Relaxed structures from a DFT study of WCp2H2 adsorbed on hydroxylated α-Al2O3(0001), with 15.3 bridging OH per nm²

They can include metastable forms and reference structures, such as a clean host or a free molecule. Learned potentials proposed many of the starting structures, and made any amorphous part.

The free adsorbate (C10H12W), relaxed in r2SCAN+rVV10:
23
C10H12W
W 0.1 0.226 -0.159
C 1.463 -1.575 -0.346
C 0.087 -1.99 -0.31
C -0.571 -1.486 -1.485
C 0.414 -0.794 -2.246
C 1.644 -0.848 -1.557
H 2.235 -1.829 0.361
H -0.363 -2.613 0.444
H -1.592 -1.661 -1.781
H 0.238 -0.275 -3.173
H 2.559 -0.377 -1.874
C -1.135 2.002 0.74
C -1.82 0.766 0.917
C -0.988 -0.054 1.756
C 0.214 0.675 2.059
C 0.093 1.948 1.43
H -1.48 2.827 0.139
H -2.806 0.53 0.555
H -1.243 -1.03 2.133
H 1.018 0.361 2.702
H 0.84 2.724 1.441
H 1.475 1.195 -0.353
H -0.383 1.278 -1.395

A slab (Al49C10H33O84W), relaxed in r2SCAN+rVV10 with the first 35 atoms held:
177
Lattice="12.5758 0 0 -6.2879 10.891 0 0 0 28" pbc="T T F"
Al 0.001 0 5
Al 8.085 1.556 5
Al 3.594 3.112 5
Al -0.897 4.668 5
Al 7.187 6.224 5
Al 2.696 7.78 5
Al -1.796 9.335 5
O 11.002 0.59 5.137
O 1.299 1.069 5.137
O 3.871 1.453 5.137
O 6.511 2.146 5.137
O 9.383 2.625 5.137
O -0.621 3.009 5.137
O 2.019 3.702 5.137
O 4.892 4.181 5.137
O 7.464 4.565 5.137
O -2.472 5.258 5.137
O 0.401 5.737 5.137
O 2.972 6.121 5.137
O 5.612 6.814 5.137
O -4.091 7.293 5.137
O -1.519 7.677 5.137
O 1.121 8.369 5.137
O 3.994 8.848 5.137
O 6.565 9.233 5.137
O -3.37 9.925 5.137
O -0.498 10.404 5.137
O 2.074 10.789 5.137
Al 5.391 1.038 6.002
Al 0.899 2.594 6.002
Al 8.984 4.149 6.002
Al 4.492 5.705 6.002
Al 0.001 7.261 6.002
Al -4.49 8.817 6.002
Al 3.594 10.373 6.002
Al 2.696 0.519 6.28
Al 10.78 2.076 6.281
Al 6.289 3.631 6.282
Al 1.796 5.186 6.281
Al -2.695 6.742 6.282
Al 5.39 8.297 6.281
Al 0.899 9.854 6.28
O 4.278 0.065 7.277
O 6.793 0.562 7.278
O 9.6 0.934 7.279
O -0.216 1.62 7.282
O 2.296 2.113 7.279
O 5.109 2.49 7.277
O 7.869 3.18 7.284
O 10.383 3.672 7.279
O 0.614 4.043 7.278
O 3.376 4.73 7.281
O 5.89 5.225 7.281
O 8.697 5.603 7.282
O -1.115 6.289 7.279
O 1.399 6.782 7.276
O 4.207 7.154 7.279
O 6.968 7.844 7.283
O -3.094 8.336 7.277
O -0.284 8.712 7.277
O 2.479 9.402 7.279
O 4.993 9.892 7.28
O -4.778 10.266 7.278
Al 2.694 7.776 8.148
Al -1.797 9.333 8.147
Al 6.288 10.888 8.149
Al 8.091 1.56 8.153
Al 3.596 3.108 8.151
Al -0.898 4.668 8.151
Al 7.184 6.222 8.157
Al 5.396 1.039 8.608
Al 0.895 2.59 8.612
Al 8.981 4.157 8.618
Al 4.484 5.699 8.614
Al -0.004 7.26 8.611
Al -4.495 8.816 8.607
Al 3.592 10.375 8.608
O 3.871 1.676 9.447
O 8.37 0.126 9.464
O 11.189 0.476 9.468
O 1.113 0.948 9.466
O 6.699 2.035 9.474
O 9.202 2.523 9.468
O -0.62 3.231 9.467
O 2.197 3.586 9.47
O 4.701 4.072 9.471
O 7.464 4.793 9.477
O -2.295 5.154 9.472
O 0.215 5.63 9.461
O 2.963 6.337 9.464
O 5.79 6.697 9.47
O 8.286 7.199 9.481
O -1.517 7.901 9.462
O 1.306 8.257 9.463
O 3.798 8.74 9.459
O 6.56 9.443 9.476
O -3.184 9.815 9.452
O -0.665 10.299 9.457
Al 2.714 0.511 10.365
Al 10.788 2.074 10.391
Al 6.285 3.631 10.399
Al 1.791 5.176 10.39
Al -2.701 6.764 10.42
Al 5.357 8.281 10.377
Al 0.919 9.862 10.383
Al 12.562 0.005 10.717
Al 8.07 1.586 10.726
Al 3.562 3.112 10.724
Al -0.93 4.702 10.716
Al 7.163 6.248 10.733
Al 2.652 7.791 10.72
Al -1.762 9.347 10.714
O -0.233 8.874 11.55
O 6.966 0.443 11.631
H 4.796 0.634 11.628
O 9.613 1.11 11.576
O -0.397 1.529 11.631
O 2.428 1.967 11.57
H 0.361 2.141 11.621
O 5.111 2.643 11.557
O 7.665 3.104 11.635
O -2.044 3.556 11.605
O 0.603 4.221 11.589
O 3.163 4.634 11.639
O 6.033 5.111 11.613
O 8.695 5.817 11.608
O -1.332 6.217 11.614
O 1.542 6.657 11.617
O 4.184 7.308 11.559
O -2.885 8.256 11.638
O 2.29 9.324 11.623
O 5.119 9.783 11.591
H 3.062 9.916 11.63
O -4.759 10.363 11.595
O -2.207 10.87 11.58
H 8.413 3.724 11.668
H 3.923 5.242 11.654
H -0.603 6.854 11.678
O 6.678 7.742 11.66
H 7.279 8.489 11.749
H -3.684 8.8 11.651
H 7.429 0.107 12.404
H -1.659 3.308 12.448
H 6.423 4.821 12.442
H 1.959 6.381 12.437
H 9.76 1.402 12.475
H 2.737 1.72 12.456
H 5.239 2.828 12.488
H 0.699 4.584 12.47
H 8.897 6.205 12.462
H 4.386 7.54 12.464
H -0.101 9.059 12.479
H 5.422 9.539 12.468
H -4.592 10.735 12.475
H 5.574 0.327 13.825
H 2.39 3.838 13.816
H 3.802 1.915 13.903
H 0.387 2.084 13.911
H -2.634 9.401 13.883
H 2.139 0.427 13.979
C 4.995 0.068 14.699
C 1.016 2.359 14.745
C 2.074 3.293 14.696
C -2.326 10 14.728
W 3.006 1.201 15.21
C 5.08 0.697 15.976
C 0.978 1.773 16.046
C 2.722 3.317 15.967
C -2.918 10.007 16.027
H 3.535 3.965 16.25
H 5.804 1.439 16.269
H 0.248 1.063 16.399
H -3.697 9.347 16.37
C 4.078 0.093 16.81
C 2.03 2.383 16.814
H 3.918 0.304 17.854
H 2.233 2.211 17.858

A slab (Al49C10H33O84W), relaxed in r2SCAN+rVV10 with the first 35 atoms held:
177
Lattice="12.5758 0 0 -6.2879 10.891 0 0 0 28" pbc="T T F"
Al 0.001 0 5
Al 8.085 1.556 5
Al 3.594 3.112 5
Al -0.897 4.668 5
Al 7.187 6.224 5
Al 2.696 7.78 5
Al -1.796 9.335 5
O 11.002 0.59 5.137
O 1.299 1.069 5.137
O 3.871 1.453 5.137
O 6.511 2.146 5.137
O 9.383 2.625 5.137
O -0.621 3.009 5.137
O 2.019 3.702 5.137
O 4.892 4.181 5.137
O 7.464 4.565 5.137
O -2.472 5.258 5.137
O 0.401 5.737 5.137
O 2.972 6.121 5.137
O 5.612 6.814 5.137
O -4.091 7.293 5.137
O -1.519 7.677 5.137
O 1.121 8.369 5.137
O 3.994 8.848 5.137
O 6.565 9.233 5.137
O -3.37 9.925 5.137
O -0.498 10.404 5.137
O 2.074 10.789 5.137
Al 5.391 1.038 6.002
Al 0.899 2.594 6.002
Al 8.984 4.149 6.002
Al 4.492 5.705 6.002
Al 0.001 7.261 6.002
Al -4.49 8.817 6.002
Al 3.594 10.373 6.002
Al 2.694 0.521 6.282
Al 10.781 2.074 6.281
Al 6.289 3.631 6.28
Al 1.797 5.187 6.282
Al -2.694 6.742 6.28
Al 5.39 8.299 6.282
Al 0.9 9.854 6.28
O 4.274 0.067 7.28
O 6.79 0.558 7.276
O 9.601 0.932 7.278
O -0.216 1.623 7.281
O 2.297 2.117 7.278
O 5.108 2.489 7.278
O 7.871 3.175 7.28
O 10.383 3.672 7.279
O 0.614 4.047 7.279
O 3.378 4.733 7.281
O 5.891 5.225 7.276
O 8.699 5.6 7.279
O -1.117 6.291 7.284
O 1.397 6.783 7.279
O 4.208 7.155 7.279
O 6.97 7.844 7.28
O -3.093 8.338 7.28
O -0.286 8.711 7.28
O 2.479 9.4 7.279
O 4.995 9.893 7.28
O -4.776 10.267 7.281
Al 8.091 1.551 8.147
Al 7.184 6.221 8.144
Al -1.798 9.338 8.145
Al 0.002 0.003 8.162
Al 3.593 3.111 8.155
Al -0.895 4.666 8.154
Al 2.696 7.778 8.152
Al 5.388 1.042 8.607
Al 0.896 2.597 8.616
Al 8.984 4.144 8.609
Al 4.484 5.704 8.612
Al -0.004 7.264 8.612
Al -4.496 8.82 8.609
Al 3.601 10.369 8.613
O 8.367 0.118 9.461
O 11.194 0.47 9.472
O 1.111 0.965 9.463
O 3.873 1.686 9.457
O 6.7 2.028 9.463
O 9.205 2.517 9.465
O -0.622 3.238 9.467
O 2.203 3.598 9.468
O 4.708 4.076 9.468
O 7.46 4.777 9.46
O -2.292 5.147 9.468
O 0.207 5.638 9.472
O 2.966 6.343 9.464
O 5.792 6.69 9.468
O 8.293 7.185 9.467
O -1.529 7.907 9.473
O 1.302 8.257 9.468
O 3.808 8.737 9.464
O 6.569 9.441 9.474
O -3.19 9.821 9.473
O -0.676 10.299 9.455
Al 2.698 0.555 10.392
Al 10.797 2.064 10.389
Al 6.287 3.61 10.383
Al 1.793 5.189 10.395
Al -2.704 6.744 10.372
Al 5.389 8.288 10.405
Al 0.907 9.851 10.382
Al 8.074 1.57 10.713
Al 3.575 3.147 10.734
Al -0.928 4.699 10.729
Al 7.149 6.199 10.707
Al 2.68 7.794 10.723
Al -1.802 9.38 10.705
Al -6.276 10.882 10.745
O 4.091 0.006 11.605
O 6.941 0.443 11.599
H 4.836 0.629 11.636
O 9.608 1.104 11.577
O -0.408 1.533 11.62
O 2.43 2.033 11.581
H 0.359 2.131 11.649
O 5.116 2.644 11.563
O 7.671 3.087 11.625
O -2.042 3.556 11.617
H 8.432 3.692 11.638
O 0.61 4.232 11.577
O 3.169 4.666 11.631
O 6.044 5.078 11.62
O 8.708 5.78 11.556
O -1.348 6.238 11.623
O 1.544 6.678 11.612
O 4.213 7.323 11.58
O 6.751 7.703 11.632
O -3.002 8.29 11.616
O -0.284 8.88 11.572
O 2.283 9.329 11.615
O 5.158 9.764 11.599
H 3.043 9.937 11.595
O -4.728 10.55 11.636
H 3.908 5.297 11.666
H -0.591 6.848 11.652
H 7.582 8.189 11.652
H -4.291 9.706 11.79
H 7.318 0.179 12.441
H 2.676 1.666 12.433
H -1.641 3.273 12.443
H 6.463 4.763 12.425
H 1.935 6.408 12.447
H 9.724 1.406 12.479
H 5.276 2.887 12.474
H 0.79 4.481 12.483
H 8.902 5.951 12.477
H 4.349 7.614 12.49
H -2.636 8.004 12.458
H -0.13 9.16 12.474
H 5.383 9.53 12.511
H 11.471 0.653 13.64
H 2.891 10.119 13.721
H -4.903 9.271 13.813
H 6.451 6.893 13.862
H 4.547 8.4 14.068
C 10.982 0.273 14.528
C 3.451 10.462 14.578
C 6.667 7.491 14.733
C 7.278 8.777 14.687
W 5.174 9.149 15.459
C 11.413 0.441 15.889
C 3.131 10.192 15.927
C -5.257 9.269 16.036
C 6.318 7.201 16.07
H 4.082 8.019 16.09
H -0.286 0.981 16.205
H 2.271 9.64 16.268
H 5.803 6.315 16.405
H -4.804 10.194 16.352
C 4.164 10.71 16.759
C 6.702 8.298 16.898
H 4.176 10.701 17.837
H 6.617 8.343 17.971

A slab (Al49C10H33O84W), relaxed in r2SCAN+rVV10 with the first 35 atoms held:
177
Lattice="12.5758 0 0 -6.2879 10.891 0 0 0 28" pbc="T T F"
Al 0.001 0 5
Al 8.085 1.556 5
Al 3.594 3.112 5
Al -0.897 4.668 5
Al 7.187 6.224 5
Al 2.696 7.78 5
Al -1.796 9.335 5
O 11.002 0.59 5.137
O 1.299 1.069 5.137
O 3.871 1.453 5.137
O 6.511 2.146 5.137
O 9.383 2.625 5.137
O -0.621 3.009 5.137
O 2.019 3.702 5.137
O 4.892 4.181 5.137
O 7.464 4.565 5.137
O -2.472 5.258 5.137
O 0.401 5.737 5.137
O 2.972 6.121 5.137
O 5.612 6.814 5.137
O -4.091 7.293 5.137
O -1.519 7.677 5.137
O 1.121 8.369 5.137
O 3.994 8.848 5.137
O 6.565 9.233 5.137
O -3.37 9.925 5.137
O -0.498 10.404 5.137
O 2.074 10.789 5.137
Al 5.391 1.038 6.002
Al 0.899 2.594 6.002
Al 8.984 4.149 6.002
Al 4.492 5.705 6.002
Al 0.001 7.261 6.002
Al -4.49 8.817 6.002
Al 3.594 10.373 6.002
Al 2.696 0.52 6.281
Al 10.78 2.075 6.28
Al 6.288 3.631 6.281
Al 1.798 5.187 6.281
Al -2.694 6.743 6.28
Al 5.391 8.299 6.281
Al 0.899 9.855 6.281
O 4.275 0.066 7.281
O 6.789 0.559 7.278
O 9.597 0.933 7.279
O -0.218 1.622 7.28
O 2.297 2.116 7.277
O 5.106 2.489 7.28
O 7.868 3.178 7.281
O 10.382 3.671 7.278
O 0.615 4.046 7.278
O 3.377 4.733 7.282
O 5.891 5.227 7.279
O 8.699 5.601 7.279
O -1.114 6.289 7.28
O 1.4 6.783 7.279
O 4.209 7.157 7.28
O 6.97 7.844 7.28
O -3.092 8.338 7.279
O -0.283 8.712 7.279
O 2.479 9.401 7.281
O 4.992 9.895 7.277
O -4.774 10.267 7.277
Al 0.003 0 8.148
Al -0.896 4.667 8.149
Al 8.084 1.555 8.15
Al 3.593 3.11 8.155
Al 7.187 6.222 8.151
Al 2.697 7.778 8.15
Al -1.795 9.335 8.15
Al 5.383 1.04 8.614
Al 0.898 2.593 8.611
Al 8.98 4.151 8.611
Al 4.489 5.704 8.612
Al -0.001 7.263 8.611
Al -4.492 8.819 8.611
Al 3.59 10.374 8.61
O 8.362 0.122 9.466
O 11.181 0.475 9.469
O 1.111 0.959 9.456
O 3.865 1.676 9.466
O 6.694 2.034 9.468
O 9.197 2.521 9.466
O -0.62 3.237 9.464
O 2.2 3.594 9.467
O 4.705 4.075 9.469
O 7.461 4.789 9.465
O -2.288 5.147 9.466
O 0.215 5.636 9.467
O 2.973 6.346 9.465
O 5.795 6.701 9.47
O 8.298 7.188 9.466
O -1.521 7.901 9.462
O 1.306 8.258 9.469
O 3.808 8.746 9.467
O 6.562 9.453 9.461
O -3.189 9.813 9.473
O -0.682 10.299 9.464
Al 2.69 0.517 10.407
Al 10.781 2.075 10.384
Al 6.287 3.629 10.391
Al 1.8 5.185 10.386
Al -2.694 6.742 10.384
Al 5.389 8.298 10.381
Al 0.901 9.854 10.387
Al 12.558 0.017 10.714
Al 8.063 1.576 10.72
Al 3.57 3.127 10.73
Al -0.921 4.69 10.719
Al 7.165 6.242 10.723
Al 2.675 7.801 10.721
Al -1.815 9.356 10.718
O 6.94 0.443 11.611
O 9.603 1.106 11.582
O -0.416 1.552 11.6
O 2.426 2.008 11.584
H 0.348 2.154 11.6
O 5.114 2.654 11.566
O 7.664 3.098 11.628
O -2.047 3.558 11.609
H 8.416 3.714 11.647
O 0.614 4.227 11.589
O 3.172 4.654 11.629
O 6.04 5.114 11.613
H 3.93 5.263 11.65
O 8.707 5.77 11.568
O -1.322 6.212 11.627
O 1.558 6.667 11.619
H -0.573 6.832 11.646
O 4.218 7.33 11.572
O 6.776 7.775 11.623
O -2.941 8.224 11.608
H 7.53 8.391 11.601
O -0.274 8.874 11.565
O 2.274 9.321 11.631
O 5.156 9.777 11.628
O -4.777 10.45 11.583
O -2.212 10.874 11.625
H 4.817 0.612 11.651
H 3.022 9.94 11.661
H 7.339 0.159 12.437
H -1.656 3.283 12.441
H 6.429 4.822 12.44
H 1.986 6.377 12.428
H -2.555 7.924 12.435
H 5.62 9.464 12.41
H 9.73 1.429 12.475
H 2.663 1.758 12.483
H 5.272 2.879 12.483
H 0.748 4.592 12.464
H 8.88 6.018 12.476
H 4.369 7.625 12.47
H -0.095 9.118 12.473
H -4.685 10.746 12.499
H 11.554 0.354 13.73
H -2.637 9.942 13.678
H 0.4 2.596 13.823
H -4.955 8.599 13.764
H 2.14 0.888 13.998
C 11.993 0.769 14.623
C -4.447 9.037 14.61
C -3.175 9.681 14.579
C 0.128 2.005 14.683
W 1.48 0.244 15.423
C -2.808 10.024 15.899
C 11.9 0.284 15.974
H 2.638 1.337 15.995
C 0.471 2.275 16.025
C -4.855 8.982 15.988
H -1.914 10.554 16.182
H 5.086 10.288 16.289
H 1.041 3.123 16.369
H 6.828 8.507 16.36
C -0.004 1.212 16.843
C -3.843 9.613 16.791
H 0.069 1.158 17.917
H -3.822 9.69 17.865

A slab (Al49C10H33O84W), relaxed in r2SCAN+rVV10 with the first 35 atoms held:
177
Lattice="12.5758 0 0 -6.2879 10.891 0 0 0 28" pbc="T T F"
Al 0.001 0 5
Al 8.085 1.556 5
Al 3.594 3.112 5
Al -0.897 4.668 5
Al 7.187 6.224 5
Al 2.696 7.78 5
Al -1.796 9.335 5
O 11.002 0.59 5.137
O 1.299 1.069 5.137
O 3.871 1.453 5.137
O 6.511 2.146 5.137
O 9.383 2.625 5.137
O -0.621 3.009 5.137
O 2.019 3.702 5.137
O 4.892 4.181 5.137
O 7.464 4.565 5.137
O -2.472 5.258 5.137
O 0.401 5.737 5.137
O 2.972 6.121 5.137
O 5.612 6.814 5.137
O -4.091 7.293 5.137
O -1.519 7.677 5.137
O 1.121 8.369 5.137
O 3.994 8.848 5.137
O 6.565 9.233 5.137
O -3.37 9.925 5.137
O -0.498 10.404 5.137
O 2.074 10.789 5.137
Al 5.391 1.038 6.002
Al 0.899 2.594 6.002
Al 8.984 4.149 6.002
Al 4.492 5.705 6.002
Al 0.001 7.261 6.002
Al -4.49 8.817 6.002
Al 3.594 10.373 6.002
Al 2.696 0.519 6.281
Al 10.78 2.075 6.281
Al 6.289 3.631 6.282
Al 1.798 5.187 6.281
Al -2.695 6.742 6.281
Al 5.391 8.298 6.282
Al 0.899 9.854 6.281
O 4.275 0.064 7.279
O 6.79 0.559 7.278
O 9.598 0.932 7.279
O -0.217 1.622 7.28
O 2.296 2.116 7.277
O 5.107 2.489 7.278
O 7.868 3.177 7.281
O 10.381 3.671 7.278
O 0.614 4.045 7.278
O 3.377 4.732 7.282
O 5.89 5.227 7.279
O 8.698 5.601 7.28
O -1.115 6.289 7.28
O 1.4 6.782 7.279
O 4.208 7.156 7.28
O 6.97 7.845 7.283
O -3.093 8.337 7.278
O -0.283 8.711 7.278
O 2.479 9.4 7.281
O 4.993 9.894 7.28
O -4.775 10.268 7.279
Al -0.898 4.667 8.148
Al -1.796 9.333 8.149
Al 0.003 0 8.15
Al 8.085 1.554 8.152
Al 3.595 3.109 8.152
Al 7.187 6.221 8.154
Al 2.697 7.777 8.151
Al 5.387 1.038 8.611
Al 0.897 2.595 8.61
Al 8.977 4.15 8.612
Al 4.49 5.703 8.614
Al -0.001 7.262 8.611
Al -4.494 8.816 8.612
Al 3.592 10.373 8.611
O 8.363 0.12 9.465
O 11.185 0.477 9.469
O 1.111 0.964 9.463
O 3.864 1.676 9.452
O 6.696 2.031 9.47
O 9.197 2.52 9.466
O -0.623 3.232 9.464
O 2.198 3.592 9.47
O 4.704 4.074 9.468
O 7.46 4.788 9.467
O -2.29 5.146 9.466
O 0.214 5.633 9.466
O 2.971 6.343 9.467
O 5.796 6.701 9.471
O 8.297 7.188 9.469
O -1.522 7.899 9.461
O 1.307 8.256 9.467
O 3.809 8.743 9.468
O 6.567 9.456 9.47
O -3.191 9.809 9.47
O -0.679 10.296 9.461
Al 2.696 0.519 10.39
Al 10.778 2.073 10.385
Al 6.288 3.628 10.398
Al 1.797 5.184 10.39
Al -2.696 6.742 10.386
Al 5.392 8.297 10.389
Al 0.902 9.852 10.384
Al 12.557 0.019 10.719
Al 8.062 1.577 10.723
Al 3.571 3.123 10.723
Al -0.925 4.688 10.715
Al 7.163 6.241 10.729
Al 2.675 7.798 10.722
Al -1.814 9.354 10.716
O 6.951 0.437 11.626
H 4.808 0.629 11.613
O 9.606 1.102 11.572
O -0.414 1.55 11.622
O 2.45 1.996 11.601
H 0.335 2.173 11.605
O 5.117 2.649 11.552
O 7.665 3.097 11.629
O -2.046 3.556 11.609
O 0.611 4.22 11.581
O 3.171 4.649 11.632
O 6.033 5.112 11.61
O 8.708 5.769 11.569
O -1.32 6.21 11.626
O 1.55 6.666 11.615
H -0.567 6.824 11.641
O 4.215 7.325 11.572
O 6.764 7.766 11.634
O -2.933 8.225 11.62
O -0.271 8.874 11.56
O 2.276 9.319 11.63
O 5.144 9.781 11.615
H 3.034 9.929 11.65
O -4.776 10.454 11.601
O -2.211 10.88 11.595
H 8.416 3.713 11.652
H 3.932 5.256 11.653
H 7.517 8.379 11.665
H 7.398 0.127 12.418
H -1.647 3.281 12.438
H 6.391 4.817 12.45
H 1.952 6.385 12.44
H -2.515 7.918 12.429
H 5.558 9.49 12.431
H 9.76 1.386 12.473
H 2.811 1.75 12.467
H 5.25 2.795 12.49
H 0.708 4.54 12.478
H 8.876 6.018 12.477
H 4.381 7.591 12.475
H -0.091 9.091 12.474
H -4.642 10.856 12.463
H 0.666 1.758 13.735
H 2.388 3.824 13.676
H -3.36 9.822 13.707
H 5.346 0.03 13.768
H 3.931 1.978 13.938
C 1.199 2.161 14.584
C 2.047 3.311 14.567
C -2.884 10.218 14.59
C -1.554 10.735 14.636
W 3.21 1.449 15.377
H 4.484 2.425 15.913
C 2.444 3.601 15.891
C -3.365 10.204 15.945
C 5.066 0.143 15.975
C 1.082 1.752 15.956
H 3.113 4.393 16.183
H 5.992 0.581 16.309
H 0.468 0.945 16.321
H -4.319 9.821 16.269
C 1.871 2.637 16.769
C -2.338 10.73 16.802
H 1.958 2.626 17.843
H -2.375 10.821 17.875

A slab (Al49H21O84), relaxed in r2SCAN+rVV10 with the first 35 atoms held:
154
Lattice="12.5758 0 0 -6.2879 10.891 0 0 0 24" pbc="T T F"
Al 0.001 0 5
Al 8.085 1.556 5
Al 3.594 3.112 5
Al -0.897 4.668 5
Al 7.187 6.224 5
Al 2.696 7.78 5
Al -1.796 9.335 5
O 11.002 0.59 5.137
O 1.299 1.069 5.137
O 3.871 1.453 5.137
O 6.511 2.146 5.137
O 9.383 2.625 5.137
O -0.621 3.009 5.137
O 2.019 3.702 5.137
O 4.892 4.181 5.137
O 7.464 4.565 5.137
O -2.472 5.258 5.137
O 0.401 5.737 5.137
O 2.972 6.121 5.137
O 5.612 6.814 5.137
O -4.091 7.293 5.137
O -1.519 7.677 5.137
O 1.121 8.369 5.137
O 3.994 8.848 5.137
O 6.565 9.233 5.137
O -3.37 9.925 5.137
O -0.498 10.404 5.137
O 2.074 10.789 5.137
Al 5.391 1.038 6.002
Al 0.899 2.594 6.002
Al 8.984 4.149 6.002
Al 4.492 5.705 6.002
Al 0.001 7.261 6.002
Al -4.49 8.817 6.002
Al 3.594 10.373 6.002
Al 2.697 0.519 6.28
Al 10.78 2.076 6.281
Al 6.29 3.632 6.281
Al 1.796 5.187 6.281
Al -2.694 6.742 6.282
Al 5.39 8.297 6.28
Al 0.899 9.854 6.28
O 4.277 0.065 7.28
O 6.792 0.562 7.278
O 9.6 0.934 7.278
O -0.214 1.619 7.282
O 2.297 2.112 7.28
O 5.108 2.489 7.277
O 7.869 3.181 7.282
O 10.383 3.672 7.278
O 0.615 4.042 7.278
O 3.376 4.731 7.28
O 5.89 5.226 7.279
O 8.698 5.604 7.281
O -1.115 6.289 7.279
O 1.398 6.782 7.275
O 4.206 7.155 7.278
O 6.969 7.846 7.282
O -3.094 8.338 7.279
O -0.284 8.713 7.277
O 2.478 9.402 7.278
O 4.993 9.892 7.279
O -4.777 10.267 7.28
Al 3.596 3.109 8.149
Al 2.692 7.777 8.148
Al 6.287 10.888 8.147
Al 8.091 1.56 8.152
Al -0.898 4.667 8.152
Al 7.185 6.223 8.155
Al -1.794 9.333 8.152
Al 5.397 1.039 8.608
Al 0.895 2.592 8.612
Al 8.983 4.157 8.617
Al 4.484 5.703 8.611
Al -0.005 7.26 8.612
Al -4.493 8.816 8.608
Al 3.59 10.375 8.608
O 8.366 0.127 9.462
O 11.19 0.478 9.463
O 1.119 0.954 9.475
O 3.876 1.678 9.457
O 6.698 2.039 9.468
O 9.2 2.523 9.466
O -0.622 3.229 9.464
O 2.202 3.581 9.47
O 4.703 4.076 9.467
O 7.465 4.795 9.472
O -2.293 5.153 9.472
O 0.216 5.627 9.458
O 2.963 6.339 9.46
O 5.79 6.699 9.466
O 8.287 7.199 9.478
O -1.518 7.902 9.462
O 1.305 8.259 9.461
O 3.797 8.741 9.457
O 6.562 9.447 9.476
O -3.186 9.818 9.461
O -0.673 10.3 9.461
Al 2.72 0.514 10.362
Al 10.785 2.074 10.39
Al 6.289 3.634 10.39
Al 1.792 5.179 10.386
Al -2.698 6.76 10.42
Al 5.354 8.282 10.375
Al 0.915 9.862 10.389
Al 12.555 0.009 10.712
Al 8.067 1.586 10.724
Al 3.568 3.127 10.721
Al -0.925 4.698 10.72
Al 7.165 6.252 10.729
Al 2.649 7.794 10.72
Al -1.769 9.343 10.724
O -0.235 8.876 11.549
O 6.941 0.452 11.604
H 4.827 0.6 11.643
O 9.608 1.106 11.569
O -0.408 1.523 11.632
O 2.452 1.969 11.609
O 5.11 2.655 11.569
O 7.663 3.105 11.63
O -2.043 3.553 11.603
O 0.616 4.203 11.566
O 3.163 4.643 11.629
O 6.038 5.114 11.611
H 3.915 5.259 11.649
O 8.694 5.815 11.606
O -1.329 6.21 11.612
O 1.537 6.657 11.61
O 4.183 7.309 11.556
O -2.876 8.241 11.639
O 2.284 9.326 11.621
O 5.117 9.783 11.584
H 3.047 9.928 11.633
O -4.764 10.373 11.603
O -2.211 10.872 11.608
H 0.332 2.153 11.653
H 8.412 3.723 11.666
H -0.6 6.847 11.682
O 6.68 7.745 11.654
H 7.282 8.492 11.73
H -3.672 8.777 11.713
H 7.318 0.159 12.437
H 2.881 1.69 12.422
H -1.669 3.299 12.449
H 6.443 4.836 12.436
H 1.939 6.376 12.435
H 9.766 1.376 12.473
H 5.277 2.919 12.473
H 0.776 4.48 12.468
H 8.899 6.203 12.46
H 4.385 7.529 12.464
H -0.113 9.057 12.479
H 5.404 9.538 12.465
H -4.64 10.767 12.47
